Relaxed point defects in Sc4Hf3O12 (P-1)

Each is one defect in a periodic cell, named by the atoms that it adds and removes. Nearby atoms may have rearranged, and its site needn't be the most stable one. Unless it was free, the lattice is the bulk crystal's, which may come from another functional.

O in place of one Sc atom (Hf18O73Sc23, charge -3), loosely relaxed in r2SCAN:
114
Lattice="-7.1892 6.068 -0.0024 1.984 2.3596 -11.8184 -4.0895 -12.127 0.0025" pbc="T T T"
O -2.839 -8.82 -11.437
O -3.849 -2.746 -11.363
O -7.828 -1.288 -11.403
O -1.66 -1.262 -11.37
O -4.888 3.273 -11.393
O -2.722 4.777 -11.449
Sc -5.75 -1.911 -11.155
Sc 0.425 -1.895 -11.153
Sc -0.667 4.103 -11.218
O -5.875 -4.498 -10.757
O -0.822 1.733 -10.815
Hf -3.856 -4.822 -10.664
Hf 1.243 1.246 -10.667
Hf -4.845 1.274 -10.675
O -6.914 1.548 -10.748
O -3.467 -6.685 -9.952
O -5.432 5.427 -10.029
O -4.441 -0.578 -9.925
O -8.517 -3.855 -9.656
Sc -8.863 -1.814 -9.746
Sc -2.673 -1.755 -9.675
Sc -3.668 4.273 -9.686
O -2.423 -3.881 -9.471
O -3.447 2.137 -9.39
O -1.458 3.861 -9.294
O -0.257 -2.286 -9.196
O -6.398 -2.248 -9.194
Hf -6.707 -4.257 -8.854
Hf -7.708 1.766 -8.87
Hf -1.417 1.853 -8.792
O 0.432 1.082 -8.736
O -7.075 -6.238 -8.536
O -4.686 -4.773 -8.46
O -8.12 -0.253 -8.488
O -1.949 -0.165 -8.436
O -5.743 1.286 -8.41
Sc -4.504 -6.935 -8.052
Sc -5.437 -0.796 -8.05
Sc -6.444 5.27 -8.046
O -2.634 -8.007 -7.785
O -3.707 -2.018 -7.787
O -4.688 4.115 -7.82
O -3.824 -8.735 -7.29
Sc -4.364 2.265 -7.053
O -1.278 -4.193 -6.957
Sc -3.441 -3.91 -7.009
O -7.248 -4.22 -6.916
O -2.227 2.088 -6.919
Hf -7.698 -6.46 -6.576
Hf -2.491 -0.758 -6.562
Hf -8.648 -0.604 -6.514
O -0.493 -1.449 -6.439
O -6.615 -1.306 -6.401
O -4.32 0.165 -6.384
O -5.699 -7.125 -6.343
O -3.329 -5.896 -6.291
O -5.502 6.131 -6.286
O -5.889 2.167 -5.521
O -3.678 3.765 -5.45
O -4.906 -3.855 -5.441
O -2.634 -2.526 -5.443
Hf -5.682 -8.937 -5.291
Hf -6.855 -3.114 -5.255
O -8.747 -2.229 -5.296
Hf -0.586 -3.171 -5.231
O -4.082 -10.055 -4.989
Sc -5.803 0.121 -4.85
O -1.898 0.153 -4.863
O -7.939 0.498 -4.856
Sc -4.853 -5.853 -4.788
O -7.002 -5.559 -4.792
Sc 0.302 0.107 -4.796
O -4.529 -7.711 -4.015
O -5.59 -1.758 -4.032
O -6.605 4.249 -4.04
Sc -2.781 -9.042 -3.785
Sc -4.759 3.145 -3.806
Sc -3.81 -2.921 -3.749
O -4.57 1.033 -3.452
O -3.532 -5 -3.364
O -2.327 2.6 -3.42
O -9.675 -5.085 -3.284
O -7.422 -3.48 -3.289
O -1.248 -3.497 -3.299
Hf -2.586 0.567 -3.012
Hf -7.714 -5.499 -2.886
Hf -1.572 -5.521 -2.926
O -7.984 -7.497 -2.605
O -9.052 -1.425 -2.576
O -2.932 -1.424 -2.619
O -0.692 0.141 -2.382
O -5.785 -5.905 -2.313
O -6.841 0.146 -2.342
Sc -5.523 -8.022 -2.126
Sc -6.566 -1.954 -2.124
Sc -7.558 4.108 -2.136
O -3.791 -9.228 -1.886
O -4.818 -3.165 -1.864
O -5.822 2.889 -1.922
Hf -10.536 -5.02 -1.147
Hf -4.379 -4.992 -1.083
O -3.389 0.804 -1.131
Hf -5.426 1.073 -1.135
O -8.47 -5.298 -1
O -2.32 -5.269 -1.038
Sc -8.619 -7.879 -0.635
Sc -9.655 -1.825 -0.634
Sc -3.495 -1.776 -0.635
O -6.421 5.074 -0.514
O -6.554 -8.505 -0.442
O -4.349 -7.042 -0.413
O -7.579 -2.443 -0.411
O -1.462 -2.407 -0.426
O -5.391 -0.979 -0.426

O in place of one Sc atom (Hf18O73Sc23, charge -5), loosely relaxed in r2SCAN:
114
Lattice="-7.1892 6.068 -0.0024 1.984 2.3596 -11.8184 -4.0895 -12.127 0.0025" pbc="T T T"
O -2.834 -8.911 -11.633
O -7.806 -1.224 -11.516
O -3.815 -2.599 -11.385
O -4.94 3.417 -11.399
O -2.552 4.524 -11.402
O -1.656 -1.179 -11.344
Sc -5.844 -1.892 -11.122
Sc 0.318 -1.857 -11.111
Sc -0.494 4.099 -11.089
O -5.783 -4.239 -10.86
Hf -5.602 7.376 -10.857
O -6.999 1.69 -10.762
Hf -3.85 -4.761 -10.732
O -0.632 1.574 -10.669
Hf -4.923 1.377 -10.641
O -3.709 6.547 -10.561
O -3.652 -6.543 -9.938
O -4.567 -0.491 -9.901
O -5.841 5.533 -9.868
Sc -3.876 4.594 -9.778
Sc -2.794 -1.717 -9.681
O -2.522 -3.866 -9.416
O -3.51 2.31 -9.436
O -6.35 -2.358 -9.171
O -8.911 -3.933 -9.13
O -0.383 -2.258 -9.125
O -1.142 3.744 -9.141
Hf -6.869 -4.341 -9.041
Hf -1.574 1.832 -8.881
Hf -0.587 -4.262 -8.849
O -2.025 -0.184 -8.48
O -5.757 1.447 -8.506
O -6.864 -6.367 -8.381
O -4.836 -4.705 -8.378
O -7.832 -0.138 -8.247
Sc -4.5 -6.808 -8.08
Sc -5.702 -0.773 -8.092
O 0.126 1.253 -7.969
Sc -6.625 5.328 -7.993
O -3.781 -1.925 -7.777
O -4.79 4.24 -7.801
O -2.852 -7.948 -7.542
Sc -9.597 -3.797 -7.148
Sc -3.508 -3.821 -7.092
Sc -4.479 2.329 -7.115
O -7.428 -4.208 -6.97
O -1.338 -3.916 -6.971
O -2.417 2.085 -6.963
Hf -8.716 -0.734 -6.57
Hf -2.62 -0.605 -6.587
Hf -7.645 -6.564 -6.541
O -4.458 0.241 -6.404
O -5.612 -7.302 -6.304
O -3.299 -5.776 -6.3
O -6.63 -1.407 -6.321
O -0.551 -1.241 -6.322
O -5.414 6.285 -6.237
O -4.887 -3.848 -5.457
O -5.973 2.205 -5.507
O -8.776 -2.482 -5.386
O -2.688 -2.319 -5.408
O -3.734 3.774 -5.424
O -3.961 -9.902 -5.344
Hf -0.622 -3.031 -5.287
Hf -1.703 3.045 -5.278
Hf -6.785 -3.173 -5.25
O -8.006 0.361 -4.879
O -1.958 0.472 -4.938
Sc -4.792 -5.88 -4.824
O -6.924 -5.542 -4.84
Sc -5.883 0.126 -4.845
Sc 0.239 0.214 -4.757
O -6.558 4.34 -4.058
O -4.598 -7.742 -4.012
O -5.524 -1.716 -4.011
Sc -2.857 -8.935 -3.78
Sc -3.789 -2.888 -3.765
Sc -4.801 3.175 -3.736
O -3.523 -4.974 -3.402
O -9.653 -4.915 -3.393
O -1.19 -3.496 -3.386
O -4.597 1.047 -3.411
O -2.365 2.62 -3.364
O -7.286 -3.459 -3.28
Hf -2.604 0.58 -2.998
Hf -7.72 -5.467 -2.905
Hf -1.558 -5.496 -2.94
O -2.76 -1.439 -2.654
O -7.974 -7.455 -2.612
O -9.097 -1.401 -2.638
O -0.644 0.26 -2.622
O -5.789 -5.837 -2.322
O -6.844 0.14 -2.32
Sc -7.59 4.193 -2.219
Sc -5.608 -7.949 -2.131
Sc -6.508 -1.941 -2.082
O -3.876 -9.143 -1.938
O -4.735 -3.071 -1.859
O -5.797 2.887 -1.85
Hf -10.506 -4.862 -1.17
O -2.347 -5.19 -1.072
O -8.431 -5.136 -1.09
Hf -4.389 -4.913 -1.085
O -3.319 0.615 -1.097
Hf -5.374 1.035 -1.099
O -6.38 5.221 -0.817
Sc -9.671 -1.816 -0.609
Sc -3.383 -1.673 -0.6
O -6.591 -8.501 -0.454
Sc -8.667 -7.976 -0.476
O -1.352 -2.394 -0.488
O -4.38 -6.977 -0.429
O -7.591 -2.297 -0.41
O -5.36 -0.943 -0.348

O in place of one Sc atom (Hf18O73Sc23, charge +2, atomic moments summing to 0.8 μB), loosely relaxed in r2SCAN:
114
Lattice="-7.1892 6.068 -0.0024 1.984 2.3596 -11.8184 -4.0895 -12.127 0.0025" pbc="T T T"
O -2.859 -8.781 -11.487
O -7.828 -1.286 -11.428
O -1.659 -1.263 -11.377
O -2.73 4.798 -11.39
O -3.852 -2.731 -11.348
O -4.923 3.35 -11.344
Sc -5.754 -1.898 -11.168
Sc 0.373 -1.869 -11.177
Sc -0.66 4.174 -11.199
Hf 1.329 1.308 -10.875
O -6.958 1.52 -10.755
Hf -3.855 -4.781 -10.68
O -5.909 -4.473 -10.745
Hf -4.916 1.268 -10.729
O -0.718 1.526 -10.656
O -3.484 -6.656 -9.887
O -4.412 -0.529 -9.922
O -5.599 5.605 -9.886
Sc -1.684 -7.835 -9.806
Sc -2.663 -1.761 -9.681
Sc -3.795 4.354 -9.706
O -8.557 -3.851 -9.638
O -2.465 -3.867 -9.419
O -3.582 2.223 -9.372
O -0.25 -2.331 -9.196
O -6.404 -2.235 -9.175
O -1.382 3.803 -9.247
Hf -6.722 -4.216 -8.875
Hf -7.741 1.721 -8.882
Hf -1.705 1.852 -8.893
O -6.933 -6.281 -8.511
O -4.734 -4.705 -8.459
O -8.237 -0.289 -8.469
O -1.682 -0.185 -8.423
O -5.796 1.261 -8.377
O 0.477 1.631 -8.254
Sc -4.683 -6.759 -8.132
Sc -6.62 5.226 -8.069
Sc -5.392 -0.783 -8.046
O -2.884 -8.389 -7.879
O -3.634 -1.939 -7.794
O -4.789 4.198 -7.764
O -2.922 -9.656 -7.407
Sc -3.416 -3.858 -7.052
Sc -4.459 2.255 -7.025
O -7.35 -4.307 -6.856
O -1.277 -4.204 -6.937
O -2.299 2.03 -6.949
Hf -7.619 -6.613 -6.589
O -3.361 -5.966 -6.467
Hf -2.46 -0.681 -6.532
Hf -8.607 -0.482 -6.469
O -5.638 -7.33 -6.401
O -0.444 -1.388 -6.356
O -6.597 -1.258 -6.409
O -4.307 0.19 -6.371
O -5.522 6.124 -6.239
O -4.917 -3.879 -5.51
O -5.88 2.171 -5.485
O -2.614 -2.461 -5.45
O -8.761 -2.188 -5.394
O -3.698 3.738 -5.448
Hf -6.809 -3.008 -5.298
O -3.995 -10.027 -5.192
Hf -0.582 -3.168 -5.219
Hf -1.654 3.039 -5.232
Sc -4.781 -5.908 -4.841
O -6.947 -5.71 -4.836
Sc -5.768 0.144 -4.814
O -1.914 0.293 -4.832
O -7.911 0.527 -4.841
Sc 0.204 0.139 -4.617
O -4.567 -7.771 -4.039
O -5.565 -1.753 -4.047
O -6.585 4.256 -4.03
Sc -2.766 -8.993 -3.839
Sc -3.795 -2.929 -3.765
Sc -4.776 3.148 -3.758
O -3.507 -5.028 -3.451
O -7.408 -3.487 -3.396
O -4.58 1.042 -3.365
O -9.673 -5.024 -3.307
O -1.252 -3.496 -3.308
O -2.334 2.582 -3.345
Hf -7.706 -5.489 -2.905
Hf -2.625 0.548 -2.93
Hf -8.744 0.559 -2.907
O -7.972 -7.481 -2.61
O -9.013 -1.437 -2.634
O -2.914 -1.437 -2.618
O -0.658 0.146 -2.452
O -5.782 -5.883 -2.329
O -6.835 0.138 -2.311
Sc -7.552 4.084 -2.172
Sc -5.526 -8.008 -2.129
Sc -6.551 -1.96 -2.137
O -3.776 -9.188 -1.916
O -4.802 -3.156 -1.874
O -5.804 2.909 -1.883
Hf -10.512 -4.962 -1.211
Hf -4.401 -4.986 -1.073
Hf -5.434 1.074 -1.101
O -8.455 -5.28 -1.032
O -2.346 -5.301 -1.041
O -3.384 0.712 -1.016
Sc -9.669 -1.807 -0.671
Sc -8.603 -7.861 -0.645
Sc -3.507 -1.786 -0.64
O -1.43 -2.427 -0.471
O -6.422 5.115 -0.549
O -6.566 -8.489 -0.416
O -4.372 -7.038 -0.406
O -7.591 -2.439 -0.432
O -5.405 -0.966 -0.383

O in place of one Sc atom (Hf18O73Sc23, charge -2, atomic moments summing to 0.9 μB), loosely relaxed in r2SCAN:
114
Lattice="-7.1892 6.068 -0.0024 1.984 2.3596 -11.8184 -4.0895 -12.127 0.0025" pbc="T T T"
O -2.844 -8.805 -11.423
O -3.863 -2.74 -11.377
O -7.832 -1.284 -11.401
O -1.67 -1.266 -11.377
O -4.896 3.29 -11.392
O -2.706 4.767 -11.415
Sc -5.764 -1.912 -11.16
Sc 0.417 -1.886 -11.154
Sc -0.659 4.112 -11.202
O -0.837 1.692 -10.82
Hf -3.859 -4.796 -10.688
O -5.89 -4.479 -10.745
Hf -4.866 1.274 -10.705
Hf 1.234 1.265 -10.673
O -6.926 1.544 -10.747
O -5.426 5.457 -10.007
O -3.47 -6.647 -9.927
O -4.459 -0.57 -9.933
Sc -1.674 -7.847 -9.755
Sc -2.696 -1.759 -9.685
Sc -3.686 4.277 -9.683
O -8.551 -3.829 -9.607
O -2.429 -3.864 -9.479
O -3.477 2.149 -9.422
O -0.242 -2.277 -9.192
O -6.414 -2.234 -9.18
O -1.35 3.808 -9.227
Hf -7.715 1.786 -8.873
Hf -6.738 -4.229 -8.849
Hf -1.497 1.797 -8.836
O 0.399 1.111 -8.717
O -6.957 -6.263 -8.515
O -4.697 -4.728 -8.456
O -8.181 -0.233 -8.479
O -1.964 -0.195 -8.455
O -5.759 1.283 -8.396
Sc -4.615 -6.78 -8.104
Sc -5.429 -0.783 -8.05
Sc -6.431 5.281 -8.037
O -2.782 -8.009 -7.786
O -3.711 -1.996 -7.778
O -4.672 4.122 -7.818
O -3.375 -9.139 -7.273
O -1.285 -4.169 -6.95
Sc -3.441 -3.87 -6.991
Sc -4.388 2.258 -7.038
O -7.253 -4.236 -6.901
O -2.251 2.024 -6.927
Hf -7.67 -6.52 -6.56
Hf -2.492 -0.716 -6.552
Hf -8.64 -0.525 -6.494
O -5.612 -7.267 -6.372
O -0.492 -1.409 -6.426
O -6.623 -1.271 -6.409
O -4.331 0.175 -6.364
O -3.348 -5.883 -6.341
O -5.461 6.118 -6.291
O -5.9 2.178 -5.51
O -4.918 -3.865 -5.435
O -2.637 -2.49 -5.435
O -3.684 3.728 -5.447
Hf -6.851 -3.06 -5.299
O -8.764 -2.185 -5.341
Hf -1.624 3.105 -5.26
Hf -0.588 -3.14 -5.223
O -4.025 -10.025 -5.084
O -1.879 0.22 -4.858
O -7.944 0.521 -4.855
Sc -4.838 -5.893 -4.786
O -6.96 -5.698 -4.793
Sc -5.804 0.145 -4.825
Sc 0.321 0.118 -4.807
O -4.54 -7.746 -4.009
O -5.599 -1.747 -4.045
O -6.603 4.264 -4.032
Sc -2.757 -9.032 -3.798
Sc -3.829 -2.926 -3.757
Sc -4.775 3.151 -3.784
O -3.526 -5.01 -3.379
O -7.437 -3.493 -3.365
O -4.569 1.046 -3.432
O -2.318 2.587 -3.38
O -9.681 -5.079 -3.303
O -1.238 -3.488 -3.293
Hf -2.59 0.551 -2.988
Hf -7.711 -5.51 -2.909
Hf -1.567 -5.505 -2.914
O -7.991 -7.503 -2.595
O -9.024 -1.425 -2.591
O -2.94 -1.433 -2.627
O -0.695 0.14 -2.364
O -6.834 0.151 -2.353
O -5.788 -5.904 -2.319
Sc -5.517 -8.022 -2.12
Sc -6.589 -1.957 -2.147
Sc -7.555 4.11 -2.12
O -3.771 -9.224 -1.891
O -4.836 -3.171 -1.882
O -5.823 2.896 -1.894
Hf -10.536 -5.017 -1.148
Hf -4.385 -4.99 -1.092
O -3.388 0.792 -1.109
Hf -5.424 1.068 -1.127
O -8.471 -5.287 -1.021
O -2.325 -5.277 -1.038
Sc -8.621 -7.877 -0.624
Sc -9.657 -1.818 -0.646
Sc -3.506 -1.786 -0.649
O -6.42 5.083 -0.486
O -6.556 -8.499 -0.427
O -4.356 -7.04 -0.42
O -7.591 -2.449 -0.428
O -1.462 -2.408 -0.419
O -5.406 -0.984 -0.437

O in place of one Sc atom (Hf18O73Sc23, charge -4, atomic moments summing to 0.9 μB), loosely relaxed in r2SCAN:
114
Lattice="-7.1892 6.068 -0.0024 1.984 2.3596 -11.8184 -4.0895 -12.127 0.0025" pbc="T T T"
O -2.724 4.782 -11.474
O -2.823 -8.823 -11.431
O -3.848 -2.743 -11.356
O -7.81 -1.27 -11.409
O -1.657 -1.26 -11.368
O -4.883 3.291 -11.411
Sc -5.739 -1.885 -11.161
Sc 0.424 -1.886 -11.161
Sc -0.652 4.102 -11.218
O -5.854 -4.539 -10.758
O -6.905 1.593 -10.758
O -0.808 1.737 -10.778
Hf -3.84 -4.838 -10.653
Hf -4.835 1.304 -10.664
Hf 1.255 1.261 -10.655
O -3.403 -6.687 -9.95
O -5.449 5.435 -10.036
O -4.457 -0.557 -9.922
O -8.485 -3.859 -9.671
Sc -8.8 -1.814 -9.686
Sc -2.684 -1.738 -9.666
Sc -3.671 4.285 -9.7
O -2.415 -3.878 -9.458
O -3.43 2.176 -9.398
O -1.47 3.915 -9.334
O -6.379 -2.274 -9.217
O -0.245 -2.261 -9.202
Hf -6.677 -4.285 -8.859
Hf -7.693 1.805 -8.869
O 0.461 1.122 -8.715
Hf -1.41 1.884 -8.734
O -7.164 -6.222 -8.556
O -4.668 -4.807 -8.464
O -7.908 -0.221 -8.479
O -1.913 -0.166 -8.475
O -5.713 1.334 -8.437
Sc -5.52 -0.776 -8.057
Sc -4.345 -7.033 -8.016
Sc -6.448 5.292 -8.048
O -2.509 -7.937 -7.814
O -3.704 -1.988 -7.796
O -4.71 4.119 -7.818
O -4.556 -9.003 -7.264
O -1.266 -4.131 -6.969
Sc -3.425 -3.887 -7.021
Sc -4.438 2.257 -7.037
O -7.23 -4.228 -6.925
O -2.429 1.79 -6.823
Hf -7.703 -6.435 -6.591
Hf -2.528 -0.645 -6.588
Hf -8.633 -0.684 -6.548
O -5.684 -7.045 -6.361
O -6.626 -1.373 -6.387
O -0.502 -1.4 -6.444
O -4.426 0.116 -6.366
O -3.287 -5.89 -6.286
O -5.5 6.148 -6.277
O -2.643 -2.484 -5.45
O -5.898 2.179 -5.497
O -3.637 3.789 -5.482
Hf -5.657 -8.95 -5.417
O -4.893 -3.857 -5.446
O -8.747 -2.277 -5.274
Hf -6.852 -3.157 -5.235
Hf -0.601 -3.116 -5.247
O -4.078 -10.065 -4.963
O -7.947 0.475 -4.866
Sc -4.841 -5.849 -4.797
O -7.008 -5.513 -4.789
Sc -5.843 0.106 -4.817
O -1.879 0.085 -4.817
Sc 0.304 0.099 -4.793
O -4.552 -7.729 -4.055
O -5.593 -1.775 -4.021
O -6.585 4.261 -4.041
Sc -2.796 -9.048 -3.767
Sc -3.792 -2.911 -3.758
Sc -4.713 3.132 -3.819
O -2.353 2.576 -3.452
O -3.527 -4.994 -3.373
O -4.574 1.019 -3.436
O -9.667 -5.09 -3.264
O -1.247 -3.482 -3.314
O -7.411 -3.479 -3.242
Hf -2.574 0.566 -3.009
Hf -7.704 -5.491 -2.874
Hf -1.571 -5.517 -2.95
O -7.939 -7.505 -2.609
O -9.095 -1.411 -2.58
O -2.946 -1.426 -2.603
O -6.84 0.141 -2.353
O -0.688 0.14 -2.359
O -5.77 -5.913 -2.321
Sc -5.56 -8.044 -2.178
Sc -6.533 -1.957 -2.106
Sc -7.535 4.112 -2.134
O -3.814 -9.233 -1.884
O -4.814 -3.169 -1.856
O -5.799 2.894 -1.945
O -2.313 -5.247 -1.054
Hf -10.528 -5.016 -1.126
Hf -4.371 -4.994 -1.079
O -3.379 0.788 -1.117
Hf -5.414 1.077 -1.147
O -8.454 -5.31 -0.985
Sc -8.602 -7.879 -0.636
Sc -9.658 -1.808 -0.628
Sc -3.483 -1.761 -0.617
O -6.402 5.07 -0.522
O -6.53 -8.521 -0.448
O -4.336 -7.029 -0.395
O -7.576 -2.418 -0.409
O -1.455 -2.388 -0.43
O -5.383 -0.97 -0.422

O in place of one Hf atom (Hf17O73Sc24, charge +2, atomic moments summing to 1.7 μB), loosely relaxed in r2SCAN:
114
Lattice="-7.1892 6.068 -0.0024 1.984 2.3596 -11.8184 -4.0895 -12.127 0.0025" pbc="T T T"
O -1.701 -1.272 -11.457
O -2.853 -8.768 -11.389
O -3.889 -2.717 -11.426
O -7.841 -1.262 -11.358
O -4.917 3.344 -11.406
O -2.712 4.778 -11.39
Sc 0.369 -1.874 -11.229
Sc -0.671 4.149 -11.202
Sc -5.773 -1.877 -11.137
O -6.946 1.613 -10.78
O -0.8 1.597 -10.767
Hf -3.839 -4.744 -10.732
O -5.909 -4.443 -10.746
Hf -4.906 1.318 -10.668
Hf 1.239 1.309 -10.696
O -5.52 5.547 -9.951
O -3.459 -6.58 -9.863
O -4.486 -0.54 -9.901
Sc -1.736 -7.772 -9.75
Sc -2.688 -1.731 -9.722
Sc -3.812 4.327 -9.732
O -2.46 -3.848 -9.464
O -8.661 -3.755 -9.387
O -3.503 2.243 -9.424
O -0.273 -2.229 -9.253
O -1.236 3.776 -9.225
O -6.421 -2.208 -9.1
Hf -6.713 -4.222 -8.899
Hf -1.562 1.8 -8.876
Hf -7.705 1.863 -8.876
O -7.87 -0.281 -8.555
O -6.904 -6.304 -8.546
O -1.866 -0.206 -8.482
O -5.741 1.352 -8.459
O -4.755 -4.667 -8.385
O 0.408 1.336 -8.411
Sc -4.773 -6.742 -8.163
Sc -6.576 5.307 -8.055
Sc -5.427 -0.72 -8.032
O -3.69 -1.912 -7.804
O -4.737 4.197 -7.803
O -2.832 -7.902 -7.591
Sc -3.393 -3.749 -7.079
Sc -4.421 2.29 -7.079
O -7.434 -4.354 -6.98
O -1.303 -3.94 -7.04
O -2.303 2.017 -6.966
Sc -9.564 -3.93 -6.917
O -2.314 -6.955 -6.679
Hf -7.645 -6.641 -6.591
Hf -2.497 -0.603 -6.56
O -3.252 -6.024 -6.488
O -0.491 -1.275 -6.373
O -4.373 0.25 -6.41
O -5.596 -7.272 -6.332
O -5.433 6.23 -6.307
O -6.186 -1.599 -5.936
O -3.914 -9.996 -5.452
O -4.803 -4.101 -5.466
O -2.647 -2.389 -5.474
O -5.866 2.302 -5.547
O -8.72 -2.849 -5.362
O -3.649 3.743 -5.438
Hf -1.651 2.995 -5.256
Hf -6.829 -3.469 -5.197
Hf -0.622 -3.167 -5.234
O -1.871 0.423 -4.871
O -7.04 -5.619 -4.808
Sc 0.255 0.096 -4.767
Sc -5.874 0.353 -4.81
O -7.852 0.781 -4.819
Sc -4.942 -5.973 -4.549
O -5.58 -1.745 -4.546
O -4.505 -7.867 -4.032
O -6.642 4.269 -4.018
Sc -2.772 -9.024 -3.77
Sc -3.589 -3.026 -3.772
Sc -4.812 3.202 -3.775
O -3.498 -5.112 -3.358
O -4.58 1.129 -3.417
O -2.286 2.6 -3.351
O -9.7 -5.038 -3.334
O -1.436 -3.412 -3.288
O -7.227 -3.564 -3.209
Hf -8.697 0.53 -2.995
Hf -2.617 0.579 -2.96
Hf -7.763 -5.525 -2.842
O -3.038 -1.368 -2.684
O -8.017 -7.506 -2.557
O -8.967 -1.465 -2.649
O -5.758 -5.964 -2.451
O -6.757 0.08 -2.427
O -0.697 0.142 -2.369
Sc -5.513 -8.061 -2.102
Sc -7.579 4.109 -2.115
O -4.798 -3.137 -2
Sc -6.603 -1.983 -2.045
O -5.871 2.905 -1.872
O -3.764 -9.208 -1.849
Hf -4.36 -4.98 -1.164
O -2.304 -5.287 -1.089
Hf -10.566 -4.99 -1.116
O -3.394 0.771 -1.066
Hf -5.431 1.067 -1.128
O -8.509 -5.265 -0.997
Sc -3.525 -1.766 -0.678
Sc -8.65 -7.893 -0.604
Sc -9.66 -1.778 -0.649
O -6.56 -8.484 -0.398
O -4.369 -7.003 -0.446
O -7.612 -2.425 -0.397
O -1.477 -2.381 -0.441
O -5.428 -0.983 -0.406
O -6.44 5.109 -0.398

O in place of one Hf atom (Hf17O73Sc24, charge -2), loosely relaxed in r2SCAN:
114
Lattice="-7.1892 6.068 -0.0024 1.984 2.3596 -11.8184 -4.0895 -12.127 0.0025" pbc="T T T"
O -2.847 -8.83 -11.392
O -3.904 -2.731 -11.411
O -7.839 -1.303 -11.395
O -1.702 -1.272 -11.366
O -4.909 3.344 -11.434
O -2.706 4.769 -11.424
Sc -5.79 -1.877 -11.172
Sc -0.638 4.141 -11.187
Sc 0.377 -1.905 -11.141
O -0.794 1.614 -10.767
O -6.939 1.674 -10.802
Hf -3.824 -4.799 -10.71
O -5.863 -4.564 -10.743
Hf -4.91 1.315 -10.708
Hf 1.271 1.294 -10.66
O -5.484 5.501 -9.957
O -3.395 -6.615 -9.948
O -4.55 -0.533 -9.933
Sc -2.802 -1.724 -9.683
Sc -3.743 4.305 -9.717
Sc -8.808 -1.725 -9.556
O -2.475 -3.831 -9.471
O -3.464 2.21 -9.506
O -8.559 -3.892 -9.444
O -6.363 -2.343 -9.213
O -0.221 -2.233 -9.206
O -1.294 3.815 -9.214
Hf -6.635 -4.322 -8.866
Hf -7.731 1.794 -8.862
Hf -1.549 1.81 -8.875
O -7.78 -0.195 -8.73
O -7.022 -6.311 -8.524
O -1.949 -0.188 -8.498
O 0.409 1.265 -8.471
O -5.734 1.419 -8.431
O -4.669 -4.818 -8.341
Sc -4.358 -6.932 -8.056
Sc -5.763 -0.726 -8.074
Sc -6.5 5.278 -8.063
O -2.798 -8.138 -7.873
O -3.741 -1.927 -7.77
O -4.725 4.138 -7.788
Sc -9.523 -3.796 -6.988
Sc -3.4 -3.781 -7.035
O -1.3 -3.826 -7.041
O -2.329 2.005 -6.971
Sc -4.47 2.262 -7.012
O -7.341 -4.252 -6.948
Hf -7.617 -6.617 -6.589
Hf -2.563 -0.609 -6.59
O -5.568 -7.312 -6.366
O -0.498 -1.238 -6.379
O -6.512 -1.371 -6.295
O -4.383 0.248 -6.341
O -5.406 6.248 -6.345
O -3.159 -5.759 -6.091
O -1.844 -6.329 -5.893
O -3.951 -9.977 -5.48
O -5.988 2.168 -5.462
O -4.889 -3.942 -5.432
O -2.675 -2.344 -5.402
O -3.696 3.695 -5.443
Hf -6.774 -3.074 -5.269
Hf -0.643 -3.042 -5.279
O -8.759 -2.869 -5.337
Hf -1.666 3.021 -5.27
O -8.234 0.603 -4.964
Sc -5.867 0.081 -4.896
O -1.879 0.392 -4.874
O -6.989 -5.719 -4.815
Sc 0.28 0.142 -4.82
Sc -4.889 -5.908 -4.631
O -4.544 -7.828 -4.028
O -5.529 -1.737 -3.985
O -6.618 4.324 -4.044
Sc -2.794 -9.009 -3.792
Sc -3.805 -2.915 -3.75
Sc -4.853 3.144 -3.774
O -9.7 -5.022 -3.367
O -4.583 1.043 -3.412
O -2.273 2.571 -3.357
O -3.567 -4.993 -3.296
O -1.219 -3.51 -3.341
O -7.256 -3.533 -3.245
Hf -2.611 0.553 -2.97
Hf -7.746 -5.497 -2.929
Hf -1.607 -5.503 -2.88
O -8.009 -7.516 -2.611
O -9.067 -1.43 -2.642
O -2.851 -1.447 -2.61
O -5.779 -5.937 -2.399
O -6.855 0.164 -2.434
O -0.689 0.158 -2.361
Sc -5.525 -8.044 -2.124
Sc -6.533 -1.953 -2.124
Sc -7.614 4.122 -2.122
O -3.792 -9.232 -1.86
O -5.854 2.913 -1.901
O -4.787 -3.13 -1.847
Hf -5.428 1.074 -1.152
Hf -10.558 -5.005 -1.088
Hf -4.403 -4.977 -1.107
O -3.379 0.774 -1.079
O -8.496 -5.331 -1.025
O -2.349 -5.249 -1.046
Sc -8.626 -7.875 -0.643
Sc -9.668 -1.842 -0.625
Sc -3.497 -1.8 -0.628
O -5.417 -0.955 -0.455
O -6.551 -8.522 -0.442
O -4.364 -7.025 -0.433
O -7.622 -2.404 -0.434
O -1.459 -2.413 -0.414
O -6.435 5.079 -0.429
